Relaxed structures from a DFT study of P substituting for Cu at the (112)[1-10] symmetric tilt grain boundary in θ-CuAl2

They can include metastable forms and reference structures, such as a clean host or a free molecule. Learned potentials proposed many of the starting structures, and made any amorphous part.

A periodic cell (92 Al, 45 Cu and 1 P atoms), relaxed in r2SCAN with the first 26 atoms held:
138
Lattice="8.4873 4.8752 0 0 9.7504 0 0 0 24.1337" pbc="T T T"
Cu 2.206 10.492 0.028
Al 5.259 6.214 0.235
Cu 5.397 8.657 0.212
Al 5.373 11.349 0.301
Al 1.018 3.475 0.866
Al 1.043 8.431 1.056
Cu 7.33 7.245 1.544
Cu 3.241 7.186 1.645
Cu 7.439 12.091 1.563
Cu 3.236 2.311 1.651
Al 3.938 4.649 1.85
Al 6.684 4.675 1.794
Al 3.839 9.618 1.832
Al 6.823 9.653 1.849
Cu 1.075 7.252 22.241
Cu 5.279 7.357 22.188
Al 4.603 9.841 22.171
Cu 5.276 12.266 22.185
Cu 1.073 2.346 22.286
Al 7.438 8.477 22.813
Al 7.352 13.242 23.09
Al 3.236 3.047 23.456
Al 3.141 7.976 23.458
Al 8.261 5.855 23.911
Al 8.46 10.733 23.936
Cu 2.489 5.522 24.067
Al 1.083 1.107 2.404
Al 1.125 5.881 2.391
Al 5.321 7.276 3.088
Al 5.343 12.113 3.072
Cu 7.451 6.02 3.741
Al 2.419 3.519 3.813
Cu 3.224 5.988 3.809
Al 2.43 8.389 3.817
Al 8.25 8.409 3.775
Cu 3.211 10.88 3.828
Cu 7.489 10.912 3.799
Al 8.248 13.308 3.768
Al 5.348 4.715 4.455
Al 5.346 9.599 4.455
Al 1.086 1.185 5.217
Al 1.112 6.061 5.218
Cu 7.463 4.805 5.844
Al 6.708 7.237 5.85
Al 3.996 2.344 5.884
Cu 3.227 4.772 5.888
Al 3.995 7.218 5.878
Cu 3.221 9.658 5.885
Cu 7.468 9.674 5.854
Al 6.695 12.129 5.865
Al 1.096 3.529 6.505
Al 1.09 8.404 6.506
Al 5.351 4.854 7.287
Al 5.346 9.721 7.276
Al 8.246 6.064 7.935
Cu 7.474 8.452 7.924
Al 8.274 10.966 7.897
Cu 3.218 3.564 7.97
Al 2.459 6.026 7.955
Cu 3.222 8.433 7.954
Al 2.43 10.899 7.961
Cu 7.466 13.348 7.955
Al 5.342 7.179 8.612
Al 5.36 12.072 8.59
Al 1.093 3.571 9.287
Al 1.099 8.658 9.269
Al 6.753 9.805 9.81
Al 6.71 4.904 9.903
Al 3.91 4.761 10.026
Al 3.946 9.644 9.981
Cu 3.228 2.296 10.082
Cu 3.203 7.252 10.106
Cu 7.397 7.296 10.143
Cu 7.432 12.227 10.232
Al 1.062 6.022 10.514
Al 1.118 1.341 10.991
Al 5.251 11.526 11.333
Al 5.344 6.632 11.427
Al 0.02 3.825 11.811
Al 0.336 8.718 11.819
Cu 5.985 9.178 12.026
Cu 3.008 5.883 12.138
Al 2.903 3.314 12.24
Cu 6.406 3.995 12.215
Al 3.3 8.358 12.337
Al 7.667 11.149 12.657
Al 7.415 6.144 13.204
Cu 0.993 2.54 13.641
P 4.955 12.491 13.616
Cu 1.242 7.424 13.656
Cu 5.316 7.501 13.742
Al 1.839 9.983 13.828
Al 1.597 5.007 13.868
Al 4.463 5.199 13.949
Al 4.585 10.026 13.931
Al 7.351 8.887 14.417
Al 7.508 13.446 14.503
Al 2.994 2.528 15.242
Al 3.225 7.428 15.236
Al 0.24 1.321 15.84
Cu 5.258 3.727 15.824
Cu 1.112 8.648 15.832
Cu 0.94 3.766 15.851
Al 6.069 6.236 15.885
Al 0.298 6.273 15.856
Cu 5.309 8.71 15.895
Al 6.152 11.116 16.043
Al 3.147 5.058 16.517
Al 3.185 9.943 16.564
Al 7.384 8.563 17.317
Al 7.397 13.44 17.275
Al 1.78 2.51 17.947
Cu 1.039 4.954 17.929
Cu 5.266 4.955 17.948
Cu 1.024 9.816 17.927
Al 1.818 7.395 17.958
Al 4.522 7.403 17.973
Cu 5.273 9.831 18.03
Al 4.474 12.28 17.956
Al 7.384 6.211 18.589
Al 7.4 11.107 18.616
Al 3.151 4.857 19.367
Al 3.14 9.745 19.381
Cu 1.012 1.257 20.014
Al 0.214 3.636 19.988
Al 6.035 3.698 20.048
Cu 1.011 6.132 20.013
Al 0.22 8.52 20.009
Cu 5.262 6.154 20.055
Al 6.047 8.573 20.083
Cu 5.262 11.036 20.085
Al 3.13 2.515 20.701
Al 3.134 7.396 20.688
Al 7.386 5.942 21.373
Al 7.397 10.92 21.407
Al 1.726 4.754 21.912
Al 1.762 9.662 21.923
Al 4.544 4.928 22.08

A periodic cell (92 Al, 45 Cu and 1 P atoms), relaxed in r2SCAN with the first 26 atoms held:
138
Lattice="8.4873 4.8752 0 0 9.7504 0 0 0 24.1337" pbc="T T T"
Cu 2.206 10.492 0.028
Al 5.259 6.214 0.235
Cu 5.397 8.657 0.212
Al 5.373 11.349 0.301
Al 1.018 3.475 0.866
Al 1.043 8.431 1.056
Cu 7.33 7.245 1.544
Cu 3.241 7.186 1.645
Cu 7.439 12.091 1.563
Cu 3.236 2.311 1.651
Al 3.938 4.649 1.85
Al 6.684 4.675 1.794
Al 3.839 9.618 1.832
Al 6.823 9.653 1.849
Cu 1.075 7.252 22.241
Cu 5.279 7.357 22.188
Al 4.603 9.841 22.171
Cu 5.276 12.266 22.185
Cu 1.073 2.346 22.286
Al 7.438 8.477 22.813
Al 7.352 13.242 23.09
Al 3.236 3.047 23.456
Al 3.141 7.976 23.458
Al 8.261 5.855 23.911
Al 8.46 10.733 23.936
Cu 2.489 5.522 24.067
Al 1.078 1.104 2.402
Al 1.122 5.885 2.388
Al 5.316 7.285 3.084
Al 5.345 12.121 3.074
Cu 7.439 6.028 3.735
Al 2.409 3.529 3.806
Cu 3.214 6.002 3.797
Al 2.42 8.402 3.803
Al 8.24 8.414 3.779
Cu 3.214 10.894 3.82
Cu 7.484 10.92 3.793
Al 8.241 13.317 3.761
Al 5.327 4.725 4.444
Al 5.344 9.603 4.447
Al 1.072 1.204 5.195
Al 1.1 6.085 5.211
Cu 7.44 4.823 5.828
Al 6.677 7.263 5.837
Al 3.981 2.38 5.884
Cu 3.202 4.79 5.873
Al 3.971 7.238 5.86
Cu 3.212 9.686 5.861
Cu 7.461 9.687 5.854
Al 6.685 12.127 5.855
Al 1.086 3.555 6.51
Al 1.078 8.429 6.517
Al 5.299 4.866 7.242
Al 5.345 9.752 7.252
Al 2.424 6.09 7.922
Al 8.241 6.078 7.881
Cu 3.178 8.468 7.912
Cu 7.474 8.467 7.933
Al 2.403 10.953 7.899
Al 8.28 10.988 7.907
Cu 7.461 13.346 7.907
Cu 3.17 3.6 7.993
Al 5.29 7.235 8.603
Al 5.308 12.111 8.632
Al 1.035 3.405 9.341
Al 1.039 8.818 9.364
Al 6.596 4.925 9.704
Al 3.914 9.74 9.819
Al 6.755 9.82 9.783
Al 3.592 4.862 10.046
Cu 3.224 2.274 10.118
Cu 7.309 7.251 10.122
Cu 3.236 7.371 10.123
Cu 7.336 12.252 10.176
Al 1.008 1.333 11.222
Al 1.063 6.92 11.257
P 1.405 4.687 11.379
Cu 5.356 3.921 11.538
Al 5.279 6.385 11.466
Cu 5.383 8.787 11.523
Al 5.308 11.267 11.463
Al 7.847 8.542 12.111
Al 7.979 13.766 12.05
Al 3.097 3.097 12.43
Al 3.16 8.095 12.464
Al 7.456 11.052 13.338
Al 7.418 6.169 13.46
Cu 1.038 2.522 13.742
Cu 5.296 7.446 13.715
Cu 1.041 7.509 13.696
Cu 5.304 12.306 13.701
Al 4.545 5.027 13.833
Al 4.564 9.923 13.829
Al 1.862 5.105 13.896
Al 1.81 9.948 13.877
Al 7.407 8.716 14.671
Al 7.395 13.507 14.659
Al 3.16 2.513 15.172
Al 3.17 7.368 15.195
Al 0.271 1.33 15.929
Cu 1.06 3.749 15.887
Cu 5.255 3.741 15.882
Al 0.293 6.216 15.902
Al 6.016 6.212 15.912
Cu 1.06 8.614 15.894
Cu 5.263 8.639 15.889
Al 6.069 11.093 15.899
Al 3.16 5.032 16.545
Al 3.151 9.908 16.554
Al 7.401 8.545 17.37
Al 7.393 13.421 17.364
Al 1.804 2.492 17.977
Cu 1.038 4.93 17.968
Cu 5.263 4.939 17.978
Al 1.802 7.373 17.976
Al 4.49 7.389 17.975
Cu 1.031 9.808 17.963
Cu 5.275 9.825 17.982
Al 4.492 12.255 17.971
Al 7.391 6.196 18.612
Al 7.399 11.069 18.617
Al 3.151 4.861 19.386
Al 3.147 9.735 19.379
Cu 1.014 1.248 20.041
Al 0.211 3.619 20.018
Cu 1.015 6.125 20.035
Al 0.221 8.506 20.027
Al 6.042 3.687 20.063
Cu 5.268 6.155 20.056
Al 6.038 8.572 20.078
Cu 5.264 11.018 20.07
Al 3.136 2.508 20.702
Al 3.141 7.394 20.699
Al 7.382 5.936 21.387
Al 7.396 10.922 21.409
Al 1.733 4.752 21.921
Al 1.758 9.659 21.933
Al 4.542 4.929 22.082

A periodic cell (92 Al and 46 Cu atoms), relaxed in r2SCAN with the first 26 atoms held:
138
Lattice="8.4873 4.8752 0 0 9.7504 0 0 0 24.1337" pbc="T T T"
Cu 2.206 10.492 0.028
Al 5.259 6.214 0.235
Cu 5.397 8.657 0.212
Al 5.373 11.349 0.301
Al 1.018 3.475 0.866
Al 1.043 8.431 1.056
Cu 7.33 7.245 1.544
Cu 3.241 7.186 1.645
Cu 7.439 12.091 1.563
Cu 3.236 2.311 1.651
Al 3.938 4.649 1.85
Al 6.684 4.675 1.794
Al 3.839 9.618 1.832
Al 6.823 9.653 1.849
Cu 1.075 7.252 22.241
Cu 5.279 7.357 22.188
Al 4.603 9.841 22.171
Cu 5.276 12.266 22.185
Cu 1.073 2.346 22.286
Al 7.438 8.477 22.813
Al 7.352 13.242 23.09
Al 3.236 3.047 23.456
Al 3.141 7.976 23.458
Al 8.261 5.855 23.911
Al 8.46 10.733 23.936
Cu 2.489 5.522 24.067
Al 1.083 1.107 2.404
Al 1.127 5.889 2.391
Al 5.321 7.302 3.079
Al 5.341 12.135 3.071
Cu 7.443 6.042 3.735
Al 2.421 3.548 3.809
Cu 3.226 6.022 3.802
Al 2.429 8.422 3.82
Al 8.248 8.429 3.769
Cu 3.216 10.906 3.827
Cu 7.486 10.943 3.781
Al 8.246 13.335 3.77
Al 5.34 4.743 4.46
Al 5.337 9.623 4.453
Al 1.081 1.22 5.199
Al 1.109 6.13 5.212
Cu 7.458 4.844 5.842
Al 6.671 7.283 5.82
Cu 7.458 9.733 5.833
Al 3.985 2.416 5.888
Cu 3.224 4.84 5.884
Al 3.959 7.284 5.9
Cu 3.211 9.711 5.896
Al 6.69 12.166 5.857
Al 1.104 3.582 6.432
Al 1.092 8.467 6.543
Al 5.351 4.944 7.295
Al 5.317 9.853 7.269
Al 8.277 6.143 7.861
Cu 7.423 8.511 7.875
Al 2.443 11.018 7.929
Al 8.282 11.015 7.895
Cu 7.455 13.387 7.947
Cu 3.239 3.672 8.004
Al 2.467 6.11 7.968
Cu 3.184 8.545 8.011
Al 5.302 7.292 8.63
Al 5.304 12.185 8.696
Al 1.023 3.729 9.118
Al 1.017 8.477 9.386
Al 6.691 9.825 9.747
Al 6.964 4.956 9.904
Cu 7.412 7.382 10.104
Cu 3.122 2.407 10.177
Cu 3.212 7.277 10.161
Al 3.301 9.766 10.207
Cu 7.364 12.174 10.221
Al 3.34 4.843 10.289
Al 0.938 1.275 11.164
Al 1.006 6.26 11.21
Al 5.308 6.319 11.416
Cu 5.163 8.719 11.363
Cu 1.267 3.807 11.465
Cu 5.429 3.868 11.495
Al 5.276 11.189 11.453
Al 8.193 13.574 12.085
Al 7.457 8.556 12.249
Al 3.071 7.921 12.48
Al 3.233 2.962 12.562
Al 7.426 10.983 13.362
Al 7.409 6.033 13.453
Cu 0.997 2.515 13.647
Cu 1.043 7.35 13.683
Cu 5.325 7.417 13.653
Cu 5.307 12.219 13.723
Al 1.813 4.974 13.777
Al 4.562 4.984 13.829
Al 4.491 9.844 13.832
Al 1.759 9.881 13.824
Al 7.388 13.427 14.643
Al 7.401 8.631 14.772
Al 3.155 2.418 15.238
Al 3.168 7.291 15.195
Al 0.29 1.276 15.898
Cu 1.077 3.686 15.875
Cu 5.262 3.686 15.892
Al 0.301 6.137 15.886
Al 6.024 6.157 15.917
Cu 1.048 8.55 15.873
Cu 5.245 8.565 15.894
Al 6.036 11.019 15.916
Al 3.163 4.966 16.537
Al 3.141 9.822 16.541
Al 7.389 8.498 17.418
Al 7.396 13.367 17.355
Al 1.805 2.446 17.968
Cu 1.037 4.886 17.961
Cu 5.272 4.897 17.984
Al 1.801 7.326 17.966
Al 4.488 7.341 17.981
Cu 1.026 9.758 17.956
Cu 5.255 9.781 17.994
Al 4.494 12.22 17.983
Al 7.395 6.144 18.616
Al 7.391 11.028 18.618
Al 3.151 4.839 19.383
Al 3.141 9.712 19.377
Cu 1.015 1.222 20.034
Al 0.213 3.597 20.023
Cu 1.012 6.098 20.029
Al 0.23 8.482 20.028
Al 6.051 3.665 20.068
Cu 5.269 6.132 20.061
Al 6.033 8.551 20.083
Cu 5.264 10.999 20.077
Al 3.135 2.49 20.702
Al 3.137 7.372 20.7
Al 7.384 5.934 21.387
Al 7.396 10.924 21.409
Al 1.732 4.745 21.92
Al 1.761 9.653 21.935
Al 4.548 4.923 22.086

A periodic cell (92 Al, 45 Cu and 1 P atoms), relaxed in r2SCAN with the first 26 atoms held:
138
Lattice="8.4873 4.8752 0 0 9.7504 0 0 0 24.1337" pbc="T T T"
Cu 2.206 10.492 0.028
Al 5.259 6.214 0.235
Cu 5.397 8.657 0.212
Al 5.373 11.349 0.301
Al 1.018 3.475 0.866
Al 1.043 8.431 1.056
Cu 7.33 7.245 1.544
Cu 3.241 7.186 1.645
Cu 7.439 12.091 1.563
Cu 3.236 2.311 1.651
Al 3.938 4.649 1.85
Al 6.684 4.675 1.794
Al 3.839 9.618 1.832
Al 6.823 9.653 1.849
Cu 1.075 7.252 22.241
Cu 5.279 7.357 22.188
Al 4.603 9.841 22.171
Cu 5.276 12.266 22.185
Cu 1.073 2.346 22.286
Al 7.438 8.477 22.813
Al 7.352 13.242 23.09
Al 3.236 3.047 23.456
Al 3.141 7.976 23.458
Al 8.261 5.855 23.911
Al 8.46 10.733 23.936
Cu 2.489 5.522 24.067
Al 1.082 1.103 2.406
Al 1.127 5.875 2.389
Al 5.32 7.284 3.089
Al 5.346 12.117 3.077
Cu 7.447 6.03 3.743
Al 2.415 3.523 3.815
Cu 3.225 5.997 3.813
Al 2.435 8.398 3.821
Al 8.245 8.416 3.782
Cu 3.214 10.885 3.829
Cu 7.488 10.919 3.799
Al 8.251 13.318 3.769
Al 5.347 4.724 4.458
Al 5.346 9.605 4.461
Al 1.088 1.194 5.211
Al 1.111 6.076 5.216
Cu 7.462 4.821 5.846
Al 4.001 2.353 5.887
Cu 3.223 4.783 5.888
Al 3.998 7.23 5.883
Al 6.702 7.253 5.863
Cu 3.229 9.669 5.894
Cu 7.461 9.692 5.861
Al 6.691 12.146 5.863
Al 1.087 3.538 6.507
Al 1.095 8.424 6.512
Al 5.348 4.875 7.293
Al 5.348 9.752 7.303
Al 8.25 6.104 7.93
Cu 7.466 8.476 7.942
Al 8.277 10.993 7.892
Cu 3.212 3.57 7.962
Al 2.463 6.038 7.962
Cu 3.225 8.445 7.969
Al 2.44 10.918 7.957
Cu 7.476 13.369 7.954
Al 5.353 7.202 8.632
Al 5.364 12.107 8.625
Al 1.083 3.609 9.291
Al 1.102 8.727 9.281
Al 6.781 9.875 9.825
Al 6.726 4.941 9.871
Al 3.921 4.746 9.991
Al 3.994 9.663 9.967
Cu 3.215 2.311 10.09
Cu 3.187 7.271 10.122
Cu 7.4 7.36 10.232
Cu 7.427 12.277 10.272
Al 1.035 6.083 10.476
Al 1.128 1.394 10.994
Al 5.313 6.576 11.419
Al 5.224 11.569 11.386
Al 0.375 8.748 11.837
Al 0.079 3.982 11.865
Cu 5.97 9.059 11.93
Cu 3.018 5.781 12.07
Cu 6.446 4.07 12.165
Al 3.088 3.225 12.343
Al 3.31 8.334 12.335
Al 7.431 11.207 12.849
Al 7.495 6.257 13.022
Cu 1.035 2.619 13.66
P 1.155 7.328 13.726
Cu 5.299 7.482 13.732
Cu 5.238 12.349 13.717
Al 4.64 5.066 13.82
Al 1.894 10.101 13.81
Al 4.616 9.986 13.889
Al 1.781 4.982 13.988
Al 7.389 8.838 14.441
Al 7.308 13.682 14.532
Al 3.138 2.537 15.165
Al 3.276 7.403 15.254
Cu 1.029 8.592 15.717
Al 0.239 1.319 15.806
Cu 0.986 3.736 15.89
Cu 5.213 3.79 15.894
Al 6.054 6.248 15.888
Cu 5.32 8.686 15.893
Al 6.03 11.16 15.889
Al 0.17 6.181 15.986
Al 3.115 5.063 16.547
Al 3.134 9.925 16.511
Al 7.379 8.549 17.322
Al 7.373 13.419 17.288
Al 1.781 2.467 17.942
Al 1.79 7.38 17.917
Cu 1.002 9.794 17.881
Cu 1.026 4.913 17.977
Cu 5.243 4.966 17.971
Al 4.495 7.418 17.976
Cu 5.256 9.854 17.979
Al 4.473 12.283 17.983
Al 7.388 6.194 18.584
Al 7.383 11.088 18.619
Al 3.122 9.733 19.34
Al 3.142 4.858 19.397
Cu 1.006 1.232 20.013
Al 0.199 3.609 20.011
Cu 1.014 6.133 20.023
Cu 5.26 6.167 20.049
Al 0.222 8.511 19.984
Al 6.037 3.694 20.054
Al 6.026 8.58 20.07
Cu 5.261 11.024 20.071
Al 3.127 2.501 20.695
Al 3.136 7.404 20.688
Al 7.384 5.94 21.372
Al 7.399 10.921 21.405
Al 1.727 4.751 21.917
Al 1.761 9.658 21.92
Al 4.54 4.93 22.076

A slab (92 Al, 45 Cu and 1 P atoms), relaxed in r2SCAN with the first 26 atoms held:
138
Lattice="8.4873 4.8752 0 0 9.7504 0 0 0 36.73" pbc="T T F"
Al 4.653 9.861 16.33
Cu 5.326 12.283 16.344
Cu 1.134 2.365 16.442
Cu 1.128 7.278 16.404
Cu 5.34 7.372 16.353
Al 7.498 8.501 16.944
Al 7.402 13.268 17.236
Al 3.289 3.054 17.622
Al 3.202 7.982 17.62
Al 0.022 5.878 18.091
Al 8.321 5.877 18.073
Cu 2.542 5.522 18.235
Cu 2.274 10.495 18.33
Al 5.314 6.227 18.544
Cu 5.461 8.673 18.502
Al 5.428 11.358 18.605
Al 1.071 3.484 19.176
Al 1.094 8.432 19.334
Cu 7.394 7.242 19.864
Cu 7.496 12.094 19.878
Cu 3.29 2.313 19.969
Cu 3.291 7.186 19.957
Al 6.75 4.679 20.083
Al 3.899 9.619 20.14
Al 6.899 9.654 20.135
Al 3.986 4.658 20.159
P 3.193 4.958 6.077
Al 3.189 2.613 6.8
Al 3.192 7.321 6.802
Al 7.423 6.204 7.574
Al 7.431 11.077 7.571
Al 1.442 4.983 7.733
Al 4.919 4.995 7.763
Al 1.78 9.847 7.872
Al 4.594 9.855 7.904
Cu 1.073 2.457 7.954
Cu 1.075 7.444 7.952
Cu 5.302 7.454 7.973
Cu 5.303 12.215 7.968
Al 7.432 8.668 8.572
Al 7.429 13.54 8.566
Al 3.195 2.444 9.497
Al 3.194 7.362 9.51
Cu 1.105 3.78 9.989
Cu 5.282 3.787 10.009
Al 0.298 1.319 10.05
Al 0.335 6.208 10.057
Al 6.049 6.226 10.082
Cu 1.058 8.637 10.051
Cu 5.32 8.647 10.087
Al 6.087 11.081 10.07
Al 3.192 5.002 10.744
Al 3.188 9.866 10.728
Al 7.454 8.592 11.424
Al 7.411 13.466 11.426
Al 1.833 2.512 12.098
Cu 1.063 4.939 12.12
Cu 5.317 4.955 12.148
Al 1.825 7.388 12.115
Al 4.547 7.402 12.14
Cu 1.053 9.825 12.114
Al 4.549 12.283 12.124
Cu 5.322 9.846 12.157
Al 7.43 6.233 12.751
Al 7.442 11.101 12.754
Al 3.192 4.869 13.539
Al 3.187 9.751 13.542
Cu 1.056 1.267 14.183
Al 0.253 3.646 14.155
Al 6.096 3.706 14.214
Cu 1.058 6.149 14.183
Cu 5.317 6.175 14.222
Al 0.264 8.533 14.181
Al 6.091 8.592 14.238
Cu 5.318 11.038 14.231
Al 3.185 2.523 14.858
Al 3.19 7.413 14.855
Al 7.438 5.941 15.549
Al 7.45 10.948 15.564
Al 1.783 4.774 16.073
Al 1.825 9.683 16.084
Al 4.595 4.947 16.249
Al 1.143 1.106 20.708
Al 1.186 5.894 20.694
Al 5.377 7.288 21.396
Al 5.403 12.125 21.388
Cu 7.51 6.038 22.043
Al 2.464 3.542 22.135
Cu 3.276 6.015 22.136
Al 2.489 8.415 22.137
Al 8.302 8.424 22.089
Cu 7.551 10.929 22.091
Al 8.313 13.328 22.068
Cu 3.271 10.903 22.157
Al 5.395 4.735 22.741
Al 5.399 9.606 22.74
Al 1.136 1.23 23.54
Al 1.155 6.108 23.553
Cu 7.525 4.834 24.134
Cu 3.245 4.811 24.217
Al 6.743 7.261 24.151
Cu 3.246 9.689 24.219
Cu 7.527 9.706 24.152
Al 6.743 12.14 24.151
Al 4.004 2.394 24.255
Al 4.003 7.266 24.25
Al 1.146 3.569 24.908
Al 1.148 8.449 24.908
Al 5.361 4.918 25.488
Al 5.36 9.793 25.486
Al 8.35 6.103 26.236
Cu 7.503 8.459 26.22
Al 8.347 10.979 26.246
Cu 7.505 13.338 26.211
Cu 3.23 3.635 26.359
Al 2.529 6.093 26.35
Cu 3.235 8.512 26.359
Al 2.533 10.966 26.355
Al 5.31 7.29 26.99
Al 5.309 12.172 26.994
Al 1.043 3.642 27.783
Al 6.48 5.001 27.849
Al 1.042 8.517 27.778
Al 6.464 9.876 27.848
Cu 7.359 7.354 28.541
Cu 7.359 12.224 28.538
Cu 3.26 2.387 28.595
Al 3.44 4.826 28.608
Cu 3.261 7.262 28.59
Al 3.432 9.7 28.619
Al 1.008 1.216 28.956
Al 1.012 6.093 28.953
Cu 5.367 3.723 29.608
Cu 5.364 8.599 29.614
Al 5.343 6.227 29.933
Al 5.338 11.104 29.94
Al 7.644 4.577 30.19
Al 7.64 9.471 30.188

A slab (92 Al, 45 Cu and 1 P atoms), relaxed in r2SCAN with the first 26 atoms held:
138
Lattice="8.4873 4.8752 0 0 9.7504 0 0 0 36.73" pbc="T T F"
Al 4.653 9.861 16.33
Cu 5.326 12.283 16.344
Cu 1.134 2.365 16.442
Cu 1.128 7.278 16.404
Cu 5.34 7.372 16.353
Al 7.498 8.501 16.944
Al 7.402 13.268 17.236
Al 3.289 3.054 17.622
Al 3.202 7.982 17.62
Al 0.022 5.878 18.091
Al 8.321 5.877 18.073
Cu 2.542 5.522 18.235
Cu 2.274 10.495 18.33
Al 5.314 6.227 18.544
Cu 5.461 8.673 18.502
Al 5.428 11.358 18.605
Al 1.071 3.484 19.176
Al 1.094 8.432 19.334
Cu 7.394 7.242 19.864
Cu 7.496 12.094 19.878
Cu 3.29 2.313 19.969
Cu 3.291 7.186 19.957
Al 6.75 4.679 20.083
Al 3.899 9.619 20.14
Al 6.899 9.654 20.135
Al 3.986 4.658 20.159
Al 3.202 8.691 6.397
Al 3.197 11.568 6.653
P 3.197 6.347 6.876
Al 7.396 6.198 7.545
Al 7.465 11.072 7.54
Al 1.362 4.897 7.695
Al 4.999 4.906 7.744
Cu 1.106 2.504 7.835
Cu 1.186 7.411 7.808
Cu 5.212 7.424 7.828
Cu 5.285 12.262 7.85
Al 1.351 9.866 7.852
Al 5 9.876 7.915
Al 7.429 8.625 8.585
Al 7.441 13.495 8.587
Al 3.199 2.445 9.395
Al 3.2 7.339 9.414
Cu 1.121 3.763 9.974
Cu 5.276 3.765 10.002
Al 0.37 6.197 10.015
Al 6.025 6.211 10.042
Cu 1.093 8.615 10.008
Cu 5.299 8.62 10.048
Al 0.28 1.356 10.058
Al 6.119 11.115 10.09
Al 3.198 5.013 10.716
Al 3.197 9.878 10.719
Al 7.446 8.57 11.408
Al 7.431 13.441 11.411
Al 1.842 2.502 12.086
Cu 1.069 4.931 12.104
Cu 5.321 4.944 12.135
Al 1.828 7.378 12.103
Al 4.548 7.39 12.132
Cu 1.057 9.808 12.101
Cu 5.326 9.825 12.15
Al 4.551 12.269 12.116
Al 7.433 6.222 12.738
Al 7.443 11.093 12.743
Al 3.195 4.869 13.53
Al 3.191 9.754 13.529
Al 0.261 3.634 14.147
Cu 1.057 1.259 14.178
Al 6.092 3.696 14.208
Cu 1.059 6.141 14.177
Cu 5.317 6.167 14.216
Al 0.263 8.522 14.169
Al 6.093 8.58 14.233
Cu 5.321 11.028 14.231
Al 3.191 7.408 14.849
Al 3.186 2.521 14.855
Al 7.439 5.958 15.54
Al 7.45 10.96 15.559
Al 1.781 4.771 16.071
Al 1.815 9.681 16.085
Al 4.6 4.944 16.245
Al 1.144 1.106 20.708
Al 1.187 5.894 20.692
Al 5.377 7.29 21.395
Al 5.404 12.126 21.386
Cu 7.509 6.039 22.041
Al 2.464 3.542 22.135
Cu 3.276 6.015 22.135
Al 2.489 8.416 22.137
Al 8.302 8.424 22.087
Cu 7.553 10.931 22.09
Al 8.312 13.329 22.068
Cu 3.271 10.903 22.157
Al 5.395 4.732 22.74
Al 5.398 9.607 22.74
Al 1.136 1.23 23.54
Al 1.155 6.108 23.552
Cu 7.525 4.834 24.131
Al 6.742 7.263 24.149
Cu 7.528 9.707 24.149
Cu 3.246 4.812 24.216
Cu 3.246 9.691 24.22
Al 6.743 12.142 24.15
Al 4.003 2.395 24.256
Al 4.003 7.268 24.25
Al 1.147 3.57 24.906
Al 1.149 8.45 24.906
Al 5.361 4.919 25.487
Al 5.361 9.795 25.486
Al 8.351 6.106 26.233
Cu 7.504 8.461 26.219
Al 8.348 10.982 26.242
Cu 7.506 13.341 26.21
Al 2.53 6.096 26.349
Cu 3.229 3.639 26.36
Cu 3.235 8.515 26.36
Al 2.533 10.969 26.355
Al 5.31 7.292 26.99
Al 5.311 12.175 26.99
Al 1.043 3.645 27.783
Al 6.483 5.005 27.848
Al 1.043 8.52 27.778
Al 6.47 9.878 27.849
Cu 7.359 7.357 28.538
Cu 7.36 12.229 28.536
Cu 3.262 2.389 28.595
Al 3.44 4.83 28.606
Cu 3.261 7.265 28.592
Al 3.434 9.703 28.616
Al 1.008 1.22 28.954
Al 1.012 6.097 28.955
Cu 5.368 3.727 29.606
Cu 5.366 8.603 29.612
Al 5.345 6.231 29.93
Al 5.341 11.107 29.937
Al 7.646 4.582 30.19
Al 7.641 9.474 30.192
